Relaxed crystal structures

BaCuSb (P63/mmc), relaxed in PBEsol:
{"group": "P6_3/mmc", "cell": {"a": 4.533, "c": 9.442}, "sites": [["Ba", "2a", 0, 0, 0], ["Cu", "2c", "1/3", "2/3", 0.25], ["Sb", "2d", "1/3", "2/3", 0.75]]}
